Relaxed structures from a DFT study of these cases:
- a Si dangling bond (backed by three C) near the interface of SiO2 on the polar faces of 4H-SiC (model 2)
- a Si dangling bond (backed by three C) with added H near the interface of SiO2 on the polar faces of 4H-SiC (model 2)

They can include metastable forms and reference structures, such as a clean host or a free molecule. Learned potentials proposed many of the starting structures, and made any amorphous part.

A periodic cell (C91H8O62Si119, charge +2), relaxed in r2SCAN:
280
Lattice="11.0972 0 0 -0.4268 11.089 0 -0.5752 0.4311 25.8088" pbc="T T T"
C 9.686 1.325 0.648
C 7.07 10.169 0.646
C 1.591 0.619 0.665
C 3.689 2.866 0.686
C 8.821 4.264 0.718
C 5.823 5.069 0.681
C 2.79 5.797 0.708
C 4.959 7.99 0.738
C 4.13 10.973 0.659
C 6.692 2.064 0.755
C 0.704 3.563 0.797
C -0.188 6.508 0.761
C 7.955 7.257 0.755
C 1.953 8.734 0.758
C 10.094 9.477 0.761
Si 3.261 1.144 1.326
Si 0.285 1.829 1.334
Si 8.399 2.551 1.334
Si 5.397 3.315 1.306
Si 7.548 5.527 1.329
Si 4.501 6.286 1.328
Si 3.671 9.224 1.295
Si 0.704 9.993 1.327
Si 8.809 10.711 1.284
Si 6.25 0.367 1.351
Si 2.402 4.074 1.368
Si 10.506 4.784 1.39
Si 1.52 7.021 1.368
Si 9.651 7.758 1.361
Si 6.653 8.459 1.356
C 6.249 0.351 3.229
C 3.269 1.108 3.218
C 0.276 1.828 3.23
C 8.393 2.563 3.229
C 5.401 3.324 3.209
C 7.531 5.523 3.229
C 4.53 6.268 3.225
C 6.67 8.483 3.242
C 3.684 9.244 3.205
C 0.699 9.984 3.225
C 8.79 10.706 3.196
C 2.409 4.057 3.252
C 10.514 4.788 3.268
C 1.546 7.014 3.253
C 9.66 7.751 3.25
Si 4.959 7.997 3.85
Si 10.088 9.479 3.848
Si 1.558 0.605 3.864
Si 9.666 1.332 3.854
Si 6.682 2.084 3.852
Si 3.698 2.83 3.865
Si 0.701 3.554 3.878
Si 8.807 4.288 3.871
Si 5.822 5.04 3.855
Si 2.83 5.779 3.874
Si -0.157 6.519 3.88
Si 7.957 7.249 3.865
Si 1.977 8.746 3.855
Si 7.103 10.205 3.857
Si 4.114 10.953 3.856
C 9.667 1.343 5.741
C 6.669 2.09 5.74
C 5.814 5.037 5.744
C 7.954 7.251 5.747
C 4.954 7.996 5.735
C 1.974 8.746 5.742
C 10.09 9.484 5.737
C 7.101 10.221 5.738
C 4.108 10.962 5.742
C 1.556 0.612 5.753
C 3.689 2.825 5.756
C 0.699 3.559 5.766
C 8.803 4.292 5.755
C 2.828 5.776 5.756
C -0.152 6.519 5.761
Si 10.944 0.113 6.388
Si 7.959 0.864 6.369
Si 4.97 1.593 6.391
Si 1.983 2.331 6.401
Si 10.09 3.064 6.396
Si 7.097 3.81 6.394
Si 4.112 4.55 6.397
Si 1.126 5.284 6.404
Si 9.243 6.013 6.381
Si 6.242 6.759 6.369
Si 3.244 7.501 6.373
Si 0.271 8.246 6.386
Si 8.387 8.982 6.364
Si 5.388 9.722 6.364
Si 2.405 10.464 6.39
C 8.385 8.985 8.243
C 5.384 9.722 8.247
C 7.958 0.881 8.251
C 4.969 1.597 8.29
C 1.98 2.334 8.298
C 10.09 3.07 8.295
C 7.094 3.816 8.294
C 4.107 4.554 8.297
C 1.126 5.286 8.303
C 9.254 6.006 8.263
C 6.24 6.759 8.254
C 3.229 7.499 8.253
C 0.267 8.246 8.282
C 2.401 10.467 8.286
C -0.586 11.204 8.286
Si 7.97 7.242 8.84
Si 4.931 7.985 8.847
Si 7.102 10.244 8.83
Si 1.543 0.612 8.926
Si 9.657 1.351 8.924
Si 6.675 2.094 8.926
Si 3.686 2.83 8.932
Si 0.696 3.565 8.938
Si 8.805 4.299 8.928
Si 5.809 5.049 8.93
Si 2.825 5.789 8.939
Si -0.153 6.522 8.928
Si 1.972 8.741 8.914
Si 10.08 9.476 8.909
Si 4.113 10.955 8.906
C 7.985 7.227 10.686
C 4.923 7.969 10.698
C 7.11 10.247 10.673
C 1.542 0.611 10.817
C 9.659 1.344 10.822
C 6.685 2.086 10.827
C 3.689 2.828 10.822
C 0.697 3.567 10.83
C 8.803 4.298 10.824
C 5.809 5.043 10.834
C 2.828 5.791 10.847
C -0.148 6.525 10.828
C 1.984 8.743 10.802
C 10.085 9.467 10.8
C 4.123 10.949 10.793
Si 6.665 8.489 11.123
Si 6.269 0.344 11.418
Si 3.259 1.095 11.435
Si 7.519 5.56 11.434
Si 9.636 7.742 11.435
Si 3.705 9.215 11.422
Si 0.698 9.968 11.446
Si 8.782 10.696 11.415
Si 0.257 1.852 11.482
Si 8.387 2.576 11.497
Si 5.395 3.309 11.485
Si 2.403 4.065 11.483
Si 10.504 4.803 11.467
Si 4.533 6.288 11.488
Si 1.554 7.045 11.495
C 6.668 8.471 12.846
C 6.301 0.308 13.322
C 3.271 1.078 13.313
C 7.506 5.59 13.325
C 3.757 9.206 13.323
C 0.704 9.962 13.336
C 8.766 10.656 13.307
C 0.244 1.859 13.401
C 8.403 2.574 13.432
C 5.406 3.282 13.401
C 2.41 4.065 13.378
C 10.495 4.814 13.352
C 1.555 7.082 13.412
C 9.607 7.739 13.36
C 4.548 6.295 13.47
Si 1.548 0.609 13.938
Si 7.781 7.419 13.873
Si 5.208 8.058 13.896
Si 10.08 9.448 13.894
Si 7.052 9.964 13.853
Si 4.168 10.938 13.87
Si 9.652 1.253 14.027
Si 6.706 2.014 14.013
Si 3.677 2.788 13.977
Si 0.683 3.601 14.019
Si 8.784 4.361 13.987
Si 5.844 5.029 13.986
Si -0.176 6.541 13.982
Si 2.054 8.826 14.042
Si 2.802 5.804 14.062
C 6.687 8.496 15.171
H 1.511 0.61 15.402
O 9.977 9.42 15.519
O 4.263 10.882 15.494
O 9.721 0.897 15.648
O 6.768 1.879 15.636
O 3.596 2.672 15.594
O 8.627 4.522 15.619
O 6.023 5.029 15.615
O -0.054 6.412 15.613
O 0.686 3.869 15.655
O 2.5 5.753 15.696
O 2.233 9.229 15.667
Si 1.006 5.361 16.291
H 6.705 8.51 16.256
Si 3.179 10.272 16.535
Si 9.6 10.616 16.519
Si 7.334 4.823 16.565
Si 3.57 2.043 17.079
O 2.924 0.532 17.163
Si 6.597 2.116 17.233
O 7.551 6.09 17.515
O 8.331 10.198 17.453
O -0.234 10.795 17.498
O 7.062 3.613 17.572
O 5.066 1.914 17.651
O 4.032 9.541 17.679
O 0.829 5.475 17.882
O 2.773 3.104 18.005
O 7.51 1.209 18.166
O 5.798 7.722 18.446
Si 7.932 11.088 18.763
O 0.749 1.83 18.86
Si 6.914 6.648 18.889
Si 4.494 8.564 18.861
Si 0.182 0.367 18.967
O 3.29 7.534 19.086
Si 1.926 2.782 19.351
O 9.74 0.446 19.472
Si 0.541 5.406 19.483
O 8.101 7.462 19.595
O 6.338 5.495 19.901
O 10.108 5.774 19.887
O -0.5 8.365 19.932
O 7.066 10.377 19.912
O 1.089 3.99 19.996
O 0.692 10.653 20.017
O 3.776 5.224 20.303
Si 9.505 7.226 20.318
O 4.766 9.322 20.271
O 5.308 0.791 20.36
O 2.928 2.111 20.42
O 1.412 6.439 20.363
Si 2.995 6.632 20.379
Si 5.697 10.551 20.75
Si 5.232 4.831 20.891
Si 0.204 9.437 20.934
Si 4.36 1.855 21.108
O 5.239 3.223 21.081
O 3.497 7.37 21.724
O 1.406 8.863 21.829
O 9.18 7.46 21.899
O 10.151 9.91 21.985
O 6.029 10.614 22.344
O 5.387 5.424 22.403
O 4 1.207 22.562
Si 2.709 8.411 22.651
Si 9.359 8.785 22.817
O 3.561 9.71 23.098
O 8.023 9.417 23.438
Si 7.003 10.652 23.624
Si 3.109 11.172 23.609
O 8.129 1.016 23.778
Si 5.51 4.698 23.828
O 1.497 11.054 23.875
O 4.587 3.366 24.04
O 7.021 4.177 23.964
O 2.435 7.64 24.048
O -0.423 1.135 24.081
O 1.893 2.493 24.122
O 2.709 4.939 24.053
O 10.242 8.315 24.097
O 9.379 3.382 24.203
O 0.443 6.011 24.231
O 8.95 6.022 24.208
Si 1.094 1.155 24.606
Si 9.288 1.809 24.582
Si 3.073 3.469 24.638
Si 8.393 4.584 24.677
Si 1.987 6.226 24.672
Si 10.254 6.833 24.733
O 5.234 5.766 25.046
O 6.233 10.386 25.045
O 4.168 0.538 25.051
H 6.11 2.439 25.47
H 0.126 4.016 25.511
H 7.36 7.713 25.467
H 4.42 8.409 25.451
H 1.345 9.148 25.473
H 9.545 9.861 25.479

A periodic cell (C91H9O62Si119, charge -1), relaxed in r2SCAN:
281
Lattice="11.0972 0 0 -0.4268 11.089 0 -0.5752 0.4311 25.8088" pbc="T T T"
C 1.59 0.624 0.668
C 9.683 1.318 0.656
C 3.691 2.869 0.683
C 8.816 4.258 0.716
C 5.825 5.068 0.673
C 2.787 5.797 0.695
C -0.2 6.502 0.74
C 4.966 7.997 0.719
C 1.953 8.741 0.739
C 7.072 10.178 0.678
C 4.124 10.992 0.66
C 6.686 2.063 0.762
C 0.702 3.562 0.797
C 7.955 7.253 0.754
C 10.096 9.475 0.762
Si 3.268 1.136 1.333
Si 0.287 1.826 1.345
Si 8.395 2.542 1.341
Si 5.402 3.314 1.312
Si 7.546 5.526 1.333
Si 4.519 6.283 1.303
Si 1.512 7.024 1.346
Si 3.682 9.24 1.264
Si 0.706 9.99 1.334
Si 8.809 10.695 1.299
Si 6.251 0.352 1.352
Si 2.404 4.073 1.374
Si 10.507 4.78 1.393
Si 9.65 7.755 1.363
Si 6.661 8.46 1.361
C 3.693 9.29 3.148
C 6.251 0.354 3.239
C 3.264 1.123 3.228
C 0.275 1.833 3.239
C 8.391 2.565 3.236
C 5.402 3.32 3.216
C 2.411 4.071 3.243
C 7.536 5.523 3.233
C 4.562 6.242 3.172
C 1.504 7.009 3.202
C 6.664 8.483 3.233
C 0.703 9.986 3.218
C 8.792 10.706 3.209
C 10.51 4.79 3.271
C 9.654 7.753 3.253
Si 5.819 5.043 3.842
Si 4.896 7.988 3.83
Si 2.022 8.713 3.834
Si 10.099 9.484 3.848
Si 4.109 10.964 3.842
Si 1.558 0.602 3.864
Si 9.665 1.334 3.858
Si 6.676 2.083 3.854
Si 3.687 2.847 3.865
Si 0.711 3.567 3.877
Si 8.806 4.291 3.874
Si 2.845 5.849 3.853
Si -0.16 6.526 3.872
Si 7.943 7.261 3.863
Si 7.092 10.2 3.857
Si 3.268 7.523 5.608
C 6.668 2.093 5.749
C 5.811 5.045 5.75
C 5.042 8.023 5.736
C 1.927 8.798 5.741
C 10.087 9.486 5.747
C 7.102 10.228 5.747
C 4.104 10.957 5.748
C 1.554 0.619 5.764
C 9.667 1.346 5.751
C 3.69 2.828 5.767
C 0.697 3.566 5.774
C 8.803 4.294 5.764
C 2.818 5.724 5.754
C -0.142 6.524 5.769
C 7.963 7.25 5.754
Si 10.944 0.114 6.388
Si 7.956 0.867 6.367
Si 4.963 1.592 6.388
Si 1.98 2.339 6.399
Si 10.089 3.069 6.394
Si 7.091 3.817 6.393
Si 4.104 4.559 6.405
Si 1.136 5.29 6.41
Si 9.249 6.02 6.379
Si 6.247 6.769 6.375
Si 0.273 8.258 6.393
Si 8.381 8.987 6.362
Si 5.392 9.725 6.369
Si 2.396 10.466 6.398
H 3.022 7.397 7.44
C 7.953 0.879 8.26
C 4.964 1.595 8.301
C 1.975 2.335 8.31
C 10.086 3.069 8.305
C 7.091 3.817 8.305
C 4.102 4.557 8.322
C 1.123 5.287 8.327
C 9.251 6.008 8.272
C 6.236 6.756 8.272
C 0.262 8.246 8.306
C 8.379 8.985 8.255
C 5.377 9.723 8.264
C 2.396 10.465 8.311
C -0.59 11.204 8.299
C 3.204 7.489 8.501
Si 7.97 7.239 8.844
Si 7.098 10.24 8.835
Si 1.54 0.611 8.931
Si 9.655 1.349 8.923
Si 6.673 2.092 8.924
Si 3.684 2.827 8.935
Si 0.693 3.562 8.941
Si 8.803 4.299 8.927
Si 5.807 5.048 8.937
Si -0.154 6.521 8.936
Si 4.942 7.986 8.873
Si 10.075 9.475 8.913
Si 4.11 10.952 8.914
Si 2.813 5.751 9.014
Si 1.943 8.76 8.98
C 7.978 7.231 10.699
C 4.926 7.974 10.734
C 7.103 10.247 10.688
C 1.532 0.613 10.836
C 9.651 1.346 10.833
C 6.678 2.088 10.836
C 3.681 2.827 10.839
C 0.691 3.566 10.847
C 8.798 4.301 10.836
C -0.153 6.526 10.849
C 10.076 9.472 10.818
C 4.116 10.95 10.813
C 5.804 5.043 10.852
C 2.817 5.774 10.911
C 1.964 8.757 10.863
Si 6.669 8.486 11.14
Si 6.266 0.342 11.419
Si 3.254 1.092 11.44
Si 7.518 5.559 11.435
Si 9.633 7.742 11.438
Si 3.702 9.214 11.439
Si 8.777 10.695 11.417
Si 0.251 1.851 11.483
Si 8.383 2.576 11.492
Si 5.392 3.307 11.484
Si 2.396 4.05 11.507
Si 10.503 4.801 11.47
Si 4.533 6.285 11.502
Si 1.547 7.042 11.517
Si 0.686 9.975 11.471
C 6.666 8.476 12.867
C 6.293 0.312 13.336
C 3.262 1.08 13.327
C 7.501 5.591 13.34
C 8.76 10.66 13.321
C 0.234 1.861 13.415
C 8.394 2.577 13.442
C 5.398 3.283 13.412
C 2.4 4.059 13.407
C 10.492 4.815 13.366
C 1.548 7.082 13.442
C 9.602 7.741 13.378
C 3.75 9.21 13.351
C 0.692 9.97 13.369
C 4.544 6.296 13.495
Si 1.536 0.618 13.946
Si 7.775 7.424 13.877
Si 5.2 8.065 13.905
Si 10.065 9.454 13.9
Si 7.041 9.974 13.858
Si 4.158 10.947 13.873
Si 9.639 1.26 14.023
Si 6.694 2.021 14.008
Si 3.669 2.791 13.976
Si 0.67 3.601 14.025
Si 8.777 4.365 13.981
Si 5.835 5.031 13.986
Si -0.188 6.545 13.988
Si 2.795 5.807 14.069
Si 2.042 8.833 14.051
C 6.679 8.504 15.185
H 1.51 0.632 15.413
O 9.963 9.422 15.534
O 4.251 10.904 15.507
O 6.754 1.889 15.644
O 3.599 2.671 15.602
O 8.628 4.515 15.625
O 6.014 5.013 15.624
O -0.068 6.411 15.629
O 9.705 0.908 15.659
O 0.673 3.866 15.672
O 2.494 5.75 15.714
O 2.226 9.235 15.692
Si 0.998 5.36 16.289
H 6.695 8.519 16.27
Si 3.173 10.281 16.538
Si 9.585 10.626 16.515
Si 7.332 4.817 16.556
Si 3.566 2.049 17.079
O 2.925 0.537 17.193
Si 6.588 2.127 17.233
O 7.544 6.09 17.506
O 8.324 10.204 17.465
O -0.252 10.804 17.506
O 7.074 3.616 17.583
O 5.058 1.944 17.67
O 4.038 9.557 17.687
O 0.83 5.478 17.888
O 2.756 3.112 17.999
O 7.487 1.209 18.174
O 5.788 7.719 18.454
Si 7.919 11.095 18.767
O 0.73 1.841 18.867
Si 6.913 6.647 18.878
Si 4.491 8.576 18.864
Si 0.165 0.377 18.97
O 3.278 7.554 19.089
Si 1.919 2.785 19.345
O 9.724 0.467 19.476
Si 0.546 5.41 19.483
O 8.108 7.464 19.567
O 6.345 5.494 19.893
O 10.111 5.776 19.884
O -0.496 8.365 19.923
O 7.064 10.377 19.919
O 1.091 3.994 20.002
O 0.674 10.661 20.018
O 5.309 0.792 20.344
O 3.784 5.244 20.29
Si 9.504 7.23 20.308
O 4.771 9.326 20.276
O 2.926 2.105 20.397
O 1.415 6.441 20.367
Si 2.997 6.648 20.385
Si 5.696 10.558 20.764
Si 5.234 4.834 20.886
Si 0.2 9.437 20.937
O 5.231 3.224 21.044
Si 4.356 1.852 21.096
O 3.504 7.389 21.721
O 1.413 8.863 21.81
O 9.162 7.46 21.878
O 10.141 9.899 21.976
O 6.024 10.634 22.348
O 5.398 5.414 22.391
O 3.988 1.201 22.532
Si 2.707 8.42 22.663
Si 9.343 8.776 22.815
O 3.549 9.725 23.095
O 7.997 9.407 23.396
Si 6.998 10.657 23.643
Si 3.1 11.192 23.619
O 8.153 1.009 23.759
Si 5.52 4.682 23.826
O 7.031 4.155 23.932
O 1.485 11.065 23.852
O 4.577 3.364 24.006
O 2.704 4.936 24.042
O 2.426 7.629 24.032
O -0.419 1.139 24.08
O 1.893 2.497 24.112
O 10.228 8.297 24.076
O 9.377 3.371 24.202
O 0.438 6.014 24.207
O 8.948 6 24.18
Si 1.095 1.161 24.625
Si 9.292 1.801 24.604
Si 3.074 3.467 24.648
Si 8.388 4.57 24.686
Si 1.98 6.216 24.68
Si 10.242 6.816 24.733
O 4.156 0.598 25.026
O 5.258 5.757 25.02
O 6.238 10.398 25.043
H 4.444 8.418 25.434
H 6.109 2.434 25.479
H 0.12 4.01 25.512
H 7.36 7.702 25.467
H 1.326 9.165 25.456
H 9.54 9.866 25.479

A periodic cell (C91H9O62Si119, charge -1), relaxed in r2SCAN:
281
Lattice="11.0972 0 0 -0.4268 11.089 0 -0.5752 0.4311 25.8088" pbc="T T T"
C 9.689 1.312 0.649
C 1.597 0.611 0.67
C 3.698 2.858 0.686
C 8.826 4.253 0.717
C 5.829 5.061 0.694
C 2.801 5.789 0.709
C 4.973 7.987 0.741
C 7.081 10.169 0.671
C 4.13 10.975 0.685
C 6.693 2.055 0.755
C 0.711 3.552 0.792
C -0.176 6.499 0.762
C 7.968 7.246 0.755
C 1.969 8.729 0.762
C 10.11 9.469 0.766
Si 6.264 0.346 1.35
Si 3.274 1.126 1.334
Si 0.292 1.816 1.339
Si 8.401 2.536 1.336
Si 5.409 3.303 1.313
Si 7.557 5.518 1.335
Si 4.521 6.28 1.333
Si 3.691 9.218 1.302
Si 0.719 9.979 1.339
Si 8.818 10.69 1.292
Si 2.411 4.06 1.369
Si 10.517 4.77 1.394
Si 1.536 7.016 1.374
Si 9.663 7.749 1.367
Si 6.675 8.453 1.357
C 6.258 0.343 3.231
C 3.273 1.1 3.222
C 0.28 1.82 3.228
C 8.395 2.559 3.224
C 5.405 3.317 3.211
C 2.414 4.043 3.244
C 7.539 5.518 3.229
C 4.54 6.262 3.223
C 9.672 7.745 3.25
C 6.688 8.478 3.237
C 3.697 9.236 3.208
C 0.711 9.975 3.233
C 8.801 10.699 3.199
C 10.521 4.78 3.265
C 1.557 7.006 3.252
Si 4.978 7.994 3.841
Si 1.563 0.601 3.873
Si 9.666 1.33 3.853
Si 6.683 2.077 3.854
Si 3.699 2.819 3.869
Si 0.706 3.546 3.882
Si 8.811 4.283 3.873
Si 5.827 5.034 3.857
Si 2.837 5.764 3.864
Si -0.148 6.513 3.882
Si 7.968 7.248 3.869
Si 1.99 8.74 3.868
Si 10.096 9.477 3.858
Si 7.109 10.204 3.861
Si 4.122 10.951 3.856
C 9.666 1.344 5.729
C 6.674 2.084 5.738
C 5.825 5.029 5.742
C 2.84 5.747 5.73
C 7.973 7.247 5.747
C 4.986 7.986 5.712
C 10.102 9.48 5.738
C 7.11 10.215 5.739
C 4.117 10.952 5.735
C 1.559 0.601 5.754
C 3.693 2.809 5.756
C 0.706 3.551 5.765
C 8.811 4.289 5.753
C -0.139 6.511 5.753
C 1.998 8.725 5.76
Si 3.286 7.464 6.329
Si 10.938 0.119 6.389
Si 7.961 0.861 6.369
Si 4.973 1.581 6.393
Si 1.982 2.32 6.418
Si 10.093 3.061 6.397
Si 7.104 3.804 6.393
Si 4.121 4.53 6.394
Si 1.137 5.28 6.401
Si 9.257 6.012 6.383
Si 6.264 6.752 6.367
Si 0.282 8.239 6.393
Si 8.398 8.985 6.38
Si 5.394 9.715 6.361
Si 2.415 10.457 6.396
C 3.406 7.328 8.168
C 5.385 9.709 8.245
C 10.895 0.156 8.262
C 7.949 0.882 8.251
C 4.973 1.58 8.291
C 1.966 2.333 8.31
C 10.088 3.079 8.296
C 7.104 3.809 8.293
C 4.128 4.508 8.293
C 1.14 5.288 8.301
C 9.273 6.006 8.264
C 6.289 6.74 8.252
C 0.217 8.224 8.258
C 8.385 8.998 8.255
C 2.424 10.527 8.259
H 2.699 8.059 8.542
Si 8.005 7.247 8.839
Si 4.997 7.959 8.84
Si 7.103 10.24 8.83
Si 9.646 1.363 8.918
Si 6.673 2.089 8.921
Si 3.681 2.798 8.928
Si 0.701 3.566 8.935
Si 8.812 4.305 8.925
Si 5.824 5.036 8.92
Si 2.854 5.729 8.93
Si -0.135 6.527 8.925
Si 10.11 9.52 8.949
Si 4.112 10.939 8.903
Si 1.498 0.576 8.97
Si 1.452 9.249 9.192
C 7.98 7.233 10.686
C 4.925 7.975 10.692
C 7.088 10.261 10.676
C 9.646 1.358 10.829
C 6.675 2.095 10.827
C 3.686 2.833 10.824
C 0.684 3.591 10.833
C 8.797 4.31 10.827
C 5.806 5.048 10.829
C 2.827 5.79 10.839
C -0.152 6.544 10.832
C 10.021 9.479 10.846
C 4.105 10.954 10.796
C 1.527 0.678 10.868
C 1.988 8.743 10.895
Si 6.67 8.494 11.117
Si 6.253 0.349 11.407
Si 3.244 1.109 11.44
Si 7.516 5.567 11.419
Si 9.623 7.757 11.438
Si 3.704 9.213 11.418
Si 0.663 10.004 11.394
Si 8.756 10.707 11.425
Si 0.247 1.88 11.491
Si 8.381 2.585 11.487
Si 5.39 3.315 11.47
Si 2.398 4.065 11.471
Si 10.502 4.821 11.458
Si 4.531 6.293 11.467
Si 1.557 7.046 11.49
C 6.66 8.486 12.845
C 6.287 0.323 13.321
C 3.262 1.09 13.325
C 7.496 5.601 13.323
C 3.751 9.22 13.331
C 0.681 9.987 13.349
C 8.747 10.679 13.327
C 0.224 1.879 13.418
C 8.387 2.592 13.435
C 5.395 3.295 13.399
C 2.4 4.075 13.379
C 10.487 4.829 13.355
C 1.545 7.086 13.418
C 9.598 7.75 13.374
C 4.54 6.306 13.463
Si 7.034 9.984 13.843
Si 1.527 0.624 13.932
Si 7.77 7.435 13.86
Si 5.193 8.075 13.881
Si 10.067 9.469 13.885
Si 4.155 10.954 13.862
Si 9.633 1.276 14.026
Si 6.69 2.031 13.993
Si 3.664 2.801 13.963
Si 0.668 3.616 14.009
Si 8.772 4.379 13.968
Si 5.83 5.045 13.966
Si 2.794 5.82 14.045
Si -0.188 6.558 13.976
Si 2.03 8.849 14.017
C 6.668 8.51 15.164
H 1.508 0.654 15.401
O 9.95 9.428 15.523
O 4.256 10.906 15.498
O 6.753 1.893 15.631
O 3.597 2.688 15.594
O 8.62 4.534 15.614
O 6.007 5.04 15.607
O -0.06 6.426 15.619
O 9.705 0.923 15.665
O 0.682 3.882 15.658
O 2.504 5.762 15.695
O 2.227 9.237 15.669
H 6.683 8.523 16.249
Si 1.009 5.375 16.27
Si 7.321 4.832 16.541
Si 3.17 10.279 16.517
Si 9.582 10.632 16.504
Si 3.567 2.045 17.063
O 2.925 0.536 17.18
Si 6.586 2.133 17.217
O 7.537 6.093 17.511
O 8.318 10.214 17.459
O -0.258 10.797 17.505
O 7.054 3.629 17.565
O 5.059 1.933 17.659
O 4.029 9.554 17.675
O 0.843 5.487 17.874
O 2.766 3.101 18.003
O 7.494 1.232 18.172
O 5.785 7.721 18.465
Si 7.918 11.108 18.756
O 0.737 1.831 18.874
Si 6.908 6.646 18.883
Si 4.484 8.581 18.854
Si 0.163 0.37 18.966
O 3.275 7.554 19.086
Si 1.924 2.78 19.343
O 9.723 0.464 19.478
Si 0.55 5.409 19.464
O 8.101 7.457 19.587
O 6.341 5.496 19.907
O 10.113 5.771 19.871
O -0.5 8.36 19.926
O 7.056 10.388 19.907
O 1.093 3.994 19.988
O 0.671 10.654 20.021
O 3.78 5.241 20.294
Si 9.505 7.219 20.307
O 4.759 9.334 20.268
O 5.307 0.801 20.362
O 2.921 2.113 20.419
O 1.411 6.439 20.363
Si 2.992 6.646 20.376
Si 5.693 10.559 20.755
Si 5.228 4.838 20.897
Si 0.196 9.431 20.936
Si 4.351 1.857 21.112
O 5.227 3.23 21.075
O 3.498 7.383 21.718
O 1.402 8.855 21.823
O 9.183 7.44 21.887
O 10.139 9.891 21.982
O 6.029 10.618 22.343
O 5.38 5.426 22.406
O 3.992 1.202 22.556
Si 2.706 8.414 22.659
Si 9.351 8.762 22.818
O 3.551 9.717 23.089
O 8.002 9.386 23.404
Si 7.002 10.638 23.636
Si 3.102 11.177 23.625
O 8.155 0.992 23.761
Si 5.511 4.698 23.838
O 7.027 4.187 23.946
O 1.486 11.053 23.858
O 4.587 3.364 24.023
O 2.444 7.628 24.041
O -0.414 1.139 24.079
O 1.901 2.486 24.12
O 2.708 4.928 24.052
O 10.237 8.297 24.089
O 9.367 3.366 24.195
O 0.455 6.015 24.223
O 8.968 6.004 24.202
Si 1.099 1.151 24.624
Si 9.292 1.795 24.596
Si 3.079 3.459 24.652
Si 8.395 4.574 24.688
Si 1.997 6.217 24.687
Si 10.263 6.82 24.748
O 4.155 0.547 25.048
O 5.231 5.763 25.044
O 6.243 10.379 25.04
H 6.111 2.428 25.472
H 0.131 4.003 25.507
H 7.375 7.699 25.467
H 4.434 8.407 25.456
H 1.356 9.148 25.478
H 9.565 9.86 25.484
